Relaxed structures from a DFT study of O on N's site at the prismatic stacking fault on (11-20) in AlN (P63mc)

They can include metastable forms and reference structures, such as a clean host or a free molecule. Learned potentials proposed many of the starting structures, and made any amorphous part.

A guest at one site (Al120N119O, charge +1), relaxed in r2SCAN:
240
Lattice="9.9579 0 0 0 10.7633 0 -2.4895 0 23.4933" pbc="T T T"
Al -0.024 0.899 0.718
O 3.093 0.899 0.718
Al 5.062 0.899 0.718
N 8.041 0.899 0.718
N 0.592 4.488 0.718
Al 2.487 4.498 0.718
N 5.573 4.487 0.718
Al 7.474 4.488 0.718
Al 0.002 6.285 0.718
N 3.084 6.285 0.718
Al 4.986 6.284 0.718
N 8.062 6.28 0.718
Al 2.476 9.81 0.718
N 0.605 9.885 0.718
N 5.552 9.873 0.718
Al 7.468 9.86 0.718
N 0.606 1.788 2.256
Al 2.476 1.827 2.325
N 5.552 1.793 2.267
Al 7.469 1.799 2.28
Al 0 3.595 2.271
N 3.085 3.581 2.258
Al 4.988 3.6 2.273
N 8.06 3.585 2.27
N 0.596 7.182 2.269
Al 2.493 7.176 2.275
N 5.572 7.179 2.27
Al 7.474 7.175 2.274
Al 0 8.971 2.279
N 3.085 8.988 2.267
Al 4.988 8.967 2.283
N 8.06 8.974 2.267
Al 0.001 0.893 3.832
N 3.086 0.894 3.807
Al 4.989 0.892 3.838
N 8.061 0.901 3.819
N 0.598 4.482 3.818
Al 2.495 4.492 3.831
N 5.574 4.484 3.821
Al 7.476 4.488 3.831
Al 0.006 6.28 3.828
N 3.087 6.282 3.819
Al 4.989 6.28 3.83
N 8.065 6.281 3.822
N 0.593 9.867 3.823
Al 2.488 9.863 3.838
N 5.575 9.867 3.824
Al 7.475 9.867 3.831
N 0.599 1.791 5.372
Al 2.497 1.798 5.387
N 5.575 1.791 5.376
Al 7.477 1.799 5.386
Al 0.008 3.587 5.382
N 3.087 3.589 5.372
Al 4.988 3.587 5.384
N 8.066 3.591 5.377
N 0.599 7.172 5.376
Al 2.498 7.177 5.385
N 5.577 7.173 5.378
Al 7.478 7.178 5.384
Al 0.007 8.965 5.386
N 3.088 8.973 5.376
Al 4.989 8.965 5.387
N 8.066 8.973 5.377
Al 0.008 0.886 6.934
N 3.09 0.904 6.925
Al 4.989 0.886 6.936
N 8.068 0.905 6.929
N 0.6 4.476 6.928
Al 2.498 4.495 6.934
N 5.579 4.476 6.929
Al 7.478 4.495 6.935
Al 0.009 6.268 6.934
N 3.09 6.286 6.929
Al 4.989 6.269 6.935
N 8.069 6.287 6.93
N 0.6 9.858 6.929
Al 2.498 9.875 6.936
N 5.579 9.859 6.931
Al 7.477 9.876 6.935
N 0.61 1.784 8.479
Al 2.501 1.815 8.491
N 5.588 1.785 8.48
Al 7.481 1.816 8.493
Al 0.012 3.566 8.491
N 3.099 3.596 8.479
Al 4.991 3.566 8.492
N 8.078 3.597 8.48
N 0.609 7.166 8.48
Al 2.501 7.196 8.492
N 5.588 7.166 8.481
Al 7.481 7.197 8.492
Al 0.012 8.947 8.493
Al 4.991 8.947 8.493
N 3.099 8.978 8.48
N 8.078 8.978 8.481
Al 0.021 0.894 10.011
Al 5 0.894 10.011
N 3.103 0.959 10.007
N 8.082 0.959 10.008
N 0.614 4.421 10.008
N 5.593 4.421 10.008
Al 2.51 4.487 10.01
Al 7.489 4.487 10.011
Al 0.02 6.275 10.011
N 3.103 6.34 10.008
Al 4.999 6.275 10.011
N 8.082 6.341 10.009
N 0.614 9.803 10.008
N 5.593 9.804 10.009
Al 2.51 9.868 10.011
Al 7.489 9.869 10.011
Al 2.51 0.894 11.814
Al 7.489 0.894 11.815
N 0.614 0.96 11.812
N 5.593 0.96 11.813
N 3.103 4.421 11.812
N 8.083 4.421 11.813
Al 0.021 4.486 11.814
Al 5 4.487 11.814
N 0.614 6.34 11.812
Al 2.51 6.275 11.814
N 5.593 6.341 11.813
Al 7.489 6.275 11.815
N 3.104 9.803 11.812
N 8.083 9.803 11.813
Al 0.021 9.869 11.814
Al 5 9.869 11.814
Al 0.014 1.815 13.333
N 3.101 1.784 13.34
Al 4.993 1.815 13.333
N 8.08 1.784 13.341
N 0.611 3.596 13.341
Al 2.503 3.565 13.333
N 5.59 3.596 13.341
Al 7.482 3.565 13.333
Al 0.014 7.196 13.333
N 3.101 7.166 13.34
Al 4.993 7.197 13.333
N 8.08 7.166 13.341
Al 2.503 8.947 13.332
Al 7.482 8.947 13.333
N 0.611 8.978 13.34
N 5.59 8.978 13.34
N 0.603 0.904 14.892
Al 2.501 0.886 14.89
N 5.582 0.904 14.892
Al 7.48 0.886 14.891
Al 0.012 4.494 14.891
N 3.092 4.476 14.891
Al 4.991 4.494 14.89
N 8.071 4.476 14.892
N 0.603 6.285 14.891
Al 2.501 6.268 14.89
N 5.582 6.286 14.891
Al 7.48 6.268 14.891
Al 0.012 9.875 14.89
N 3.092 9.858 14.891
Al 4.991 9.876 14.89
N 8.071 9.858 14.891
Al 0.012 1.796 16.441
N 3.091 1.791 16.445
Al 4.992 1.796 16.44
N 8.07 1.79 16.446
N 0.602 3.589 16.446
Al 2.502 3.585 16.44
N 5.581 3.59 16.445
Al 7.481 3.585 16.441
Al 0.012 7.177 16.44
N 3.091 7.172 16.444
Al 4.991 7.178 16.44
N 8.07 7.172 16.445
N 0.602 8.971 16.445
Al 2.502 8.966 16.439
N 5.581 8.972 16.444
Al 7.48 8.966 16.44
N 0.6 0.897 18.004
Al 2.501 0.895 17.991
N 5.579 0.898 18.001
Al 7.478 0.895 17.993
N -1.889 4.483 18.002
Al 0.01 4.486 17.993
N 3.089 4.483 18
Al 4.99 4.486 17.992
N 0.6 6.279 18.001
Al 2.5 6.277 17.992
N 5.579 6.279 18
Al 7.479 6.277 17.993
N -1.89 9.865 18
Al 0.01 9.866 17.991
N 3.089 9.865 17.999
Al 4.989 9.867 17.992
Al 0.007 1.796 19.542
Al 4.987 1.797 19.544
Al 2.499 3.589 19.545
Al 7.476 3.589 19.547
Al 0.008 7.175 19.545
Al 4.988 7.175 19.545
Al 2.5 8.967 19.542
Al 7.475 8.967 19.543
N -1.891 1.793 19.559
N 3.086 1.794 19.555
N 0.598 3.587 19.559
N 5.577 3.589 19.554
N -1.891 7.175 19.554
N 3.088 7.175 19.553
N 0.598 8.97 19.555
N 5.576 8.97 19.554
N 0.597 0.893 21.122
Al 2.5 0.893 21.092
N 5.572 0.9 21.11
Al 7.469 0.894 21.097
N -1.892 4.483 21.111
Al 0.006 4.491 21.098
N 3.084 4.485 21.108
Al 4.986 4.487 21.098
N 0.598 6.281 21.11
Al 2.499 6.281 21.099
N 5.575 6.28 21.107
Al 7.475 6.281 21.101
N -1.896 9.868 21.106
Al -0.001 9.863 21.091
N 3.085 9.867 21.105
Al 4.986 9.866 21.098
Al -0.014 1.826 22.604
Al 4.979 1.799 22.649
Al 2.499 8.967 22.646
N -1.884 1.788 22.673
N 3.063 1.793 22.663
N 0.595 3.58 22.671
Al 2.499 3.6 22.656
N 5.57 3.585 22.659
Al 7.468 3.595 22.658
N -1.894 7.183 22.66
Al 0.004 7.175 22.654
N 3.083 7.179 22.659
Al 4.985 7.174 22.655
N 0.595 8.987 22.662
N 5.57 8.973 22.663
Al 7.468 8.971 22.65

A guest at one site (Al120N119O, charge +1), relaxed in r2SCAN:
240
Lattice="9.9579 0 0 0 10.7633 0 -2.4895 0 23.4933" pbc="T T T"
Al 0 0.899 0.726
N 3.085 0.915 0.714
Al 4.989 0.894 0.73
N 8.06 0.901 0.714
N 0.606 4.479 0.703
N 5.553 4.484 0.714
Al 7.469 4.49 0.727
Al 0.001 6.286 0.718
N 3.085 6.271 0.705
Al 4.989 6.291 0.72
N 8.06 6.276 0.717
N 0.596 9.874 0.716
Al 2.494 9.866 0.723
N 5.573 9.87 0.717
Al 7.475 9.866 0.721
Al 2.476 4.517 0.772
N 0.594 1.795 2.27
Al 2.489 1.79 2.285
N 5.575 1.795 2.271
Al 7.476 1.794 2.278
Al 0.002 3.585 2.279
N 3.086 3.585 2.255
Al 4.99 3.583 2.285
N 8.061 3.591 2.267
N 0.598 7.174 2.266
Al 2.496 7.182 2.278
N 5.574 7.175 2.269
Al 7.476 7.179 2.278
Al 0.007 8.971 2.275
N 3.088 8.972 2.266
Al 4.989 8.972 2.278
N 8.065 8.971 2.269
Al 0.007 0.894 3.834
N 3.088 0.898 3.821
Al 4.99 0.894 3.834
N 8.066 0.899 3.823
N 0.599 4.483 3.817
Al 2.497 4.488 3.835
N 5.576 4.484 3.821
Al 7.477 4.488 3.833
Al 0.008 6.279 3.83
N 3.088 6.279 3.817
Al 4.989 6.279 3.831
N 8.067 6.28 3.823
N 0.599 9.865 3.822
Al 2.498 9.867 3.832
N 5.578 9.865 3.824
Al 7.478 9.867 3.831
N 0.6 1.791 5.378
Al 2.5 1.795 5.385
N 5.579 1.791 5.379
Al 7.479 1.796 5.385
Al 0.011 3.585 5.383
N 3.09 3.589 5.374
Al 4.991 3.585 5.385
N 8.069 3.591 5.377
N 0.601 7.172 5.376
Al 2.5 7.178 5.383
N 5.579 7.172 5.378
Al 7.48 7.179 5.385
Al 0.011 8.966 5.384
N 3.09 8.971 5.377
Al 4.991 8.967 5.384
N 8.069 8.972 5.378
Al 0.011 0.886 6.934
N 3.091 0.904 6.931
Al 4.99 0.886 6.935
N 8.07 0.905 6.931
N 0.602 4.476 6.929
Al 2.5 4.494 6.933
N 5.581 4.477 6.931
Al 7.48 4.495 6.934
Al 0.011 6.269 6.933
N 3.091 6.286 6.929
Al 4.99 6.269 6.934
N 8.07 6.286 6.931
N 0.602 9.858 6.931
Al 2.5 9.875 6.934
N 5.581 9.858 6.931
Al 7.479 9.876 6.934
N 0.611 1.785 8.482
Al 2.503 1.815 8.492
N 5.59 1.785 8.482
Al 7.482 1.815 8.492
Al 0.014 3.566 8.491
N 3.1 3.596 8.48
Al 4.993 3.566 8.492
N 8.079 3.597 8.482
N 0.611 7.166 8.481
Al 2.503 7.197 8.491
N 5.59 7.166 8.482
Al 7.482 7.197 8.492
Al 0.013 8.947 8.491
Al 4.993 8.947 8.492
N 3.1 8.978 8.481
N 8.079 8.978 8.482
Al 0.021 0.894 10.01
Al 5 0.894 10.01
N 3.104 0.959 10.009
N 8.083 0.959 10.01
N 0.615 4.421 10.009
N 5.593 4.422 10.01
Al 2.511 4.487 10.01
Al 7.49 4.487 10.01
Al 0.021 6.275 10.01
N 3.104 6.341 10.009
Al 5 6.276 10.01
N 8.083 6.341 10.01
N 0.614 9.803 10.01
N 5.593 9.803 10.01
Al 2.511 9.868 10.01
Al 7.49 9.869 10.01
Al 2.511 0.894 11.813
Al 7.49 0.894 11.813
N 0.615 0.959 11.814
N 5.593 0.959 11.814
N 3.104 4.421 11.813
N 8.083 4.421 11.814
Al 0.021 4.487 11.814
Al 5 4.487 11.813
N 0.615 6.34 11.814
Al 2.511 6.275 11.813
N 5.593 6.341 11.814
Al 7.49 6.275 11.814
N 3.104 9.803 11.813
N 8.083 9.803 11.814
Al 0.021 9.868 11.813
Al 5 9.869 11.813
Al 0.013 1.815 13.332
N 3.1 1.785 13.341
Al 4.993 1.815 13.332
N 8.079 1.785 13.342
N 0.611 3.596 13.343
Al 2.503 3.565 13.332
N 5.59 3.596 13.342
Al 7.482 3.566 13.333
Al 0.014 7.197 13.332
N 3.1 7.166 13.342
Al 4.993 7.197 13.332
N 8.079 7.166 13.342
Al 2.503 8.947 13.332
Al 7.482 8.947 13.332
N 0.611 8.977 13.342
N 5.59 8.978 13.342
N 0.602 0.904 14.893
Al 2.501 0.886 14.888
N 5.581 0.905 14.892
Al 7.479 0.886 14.889
Al 0.011 4.494 14.89
N 3.091 4.476 14.893
Al 4.99 4.495 14.889
N 8.071 4.476 14.894
N 0.602 6.285 14.894
Al 2.501 6.268 14.889
N 5.581 6.286 14.892
Al 7.479 6.268 14.89
Al 0.011 9.875 14.889
N 3.091 9.858 14.892
Al 4.99 9.876 14.889
N 8.071 9.858 14.893
Al 0.01 1.795 16.438
N 3.09 1.791 16.445
Al 4.99 1.796 16.439
N 8.069 1.791 16.446
N 0.601 3.589 16.45
Al 2.502 3.584 16.438
N 5.579 3.591 16.447
Al 7.479 3.584 16.44
Al 0.011 7.178 16.44
N 3.09 7.172 16.446
Al 4.99 7.179 16.439
N 8.069 7.172 16.447
N 0.601 8.971 16.446
Al 2.501 8.967 16.439
N 5.58 8.972 16.445
Al 7.479 8.966 16.44
N 0.599 0.898 18.002
Al 2.5 0.894 17.989
N 5.577 0.899 18.001
Al 7.475 0.894 17.99
N -1.89 4.483 18.006
Al 0.008 4.488 17.989
N 3.086 4.484 18.002
Al 4.988 4.488 17.99
N 0.598 6.278 18.006
Al 2.499 6.279 17.992
N 5.577 6.28 18.001
Al 7.477 6.279 17.994
N -1.89 9.865 18.001
Al 0.009 9.867 17.991
N 3.088 9.865 18
Al 4.988 9.867 17.992
Al -0.001 1.79 19.539
Al 4.986 1.794 19.545
Al 2.5 3.583 19.539
Al 7.47 3.585 19.545
Al 0.006 7.182 19.545
Al 4.987 7.179 19.545
Al 2.5 8.971 19.546
Al 7.475 8.971 19.548
N -1.896 1.795 19.553
N 3.086 1.795 19.552
N 0.597 3.585 19.569
N 5.572 3.591 19.557
N -1.891 7.174 19.558
N 3.085 7.175 19.555
N 0.598 8.972 19.557
N 5.576 8.971 19.554
N 0.596 0.915 21.11
Al 2.499 0.894 21.093
N 5.571 0.901 21.11
Al 7.469 0.898 21.097
N -1.883 4.479 21.12
Al -0.013 4.517 21.051
N 3.063 4.484 21.11
Al 4.98 4.49 21.096
N 0.596 6.271 21.118
Al 2.499 6.291 21.103
N 5.571 6.276 21.106
Al 7.469 6.286 21.105
N -1.893 9.874 21.108
Al 0.004 9.866 21.101
N 3.084 9.87 21.106
Al 4.985 9.865 21.102
Al -0.013 1.737 22.658
N -1.884 1.812 22.658
N 3.063 1.8 22.658
Al 4.979 1.788 22.658
O 0.604 3.59 22.658
Al 2.573 3.59 22.658
N 5.552 3.59 22.658
Al 7.445 3.59 22.658
N -1.897 7.179 22.658
Al -0.002 7.189 22.658
N 3.084 7.178 22.658
Al 4.985 7.179 22.658
N 0.595 8.976 22.658
Al 2.497 8.975 22.658
N 5.573 8.971 22.658
Al 7.471 8.976 22.658
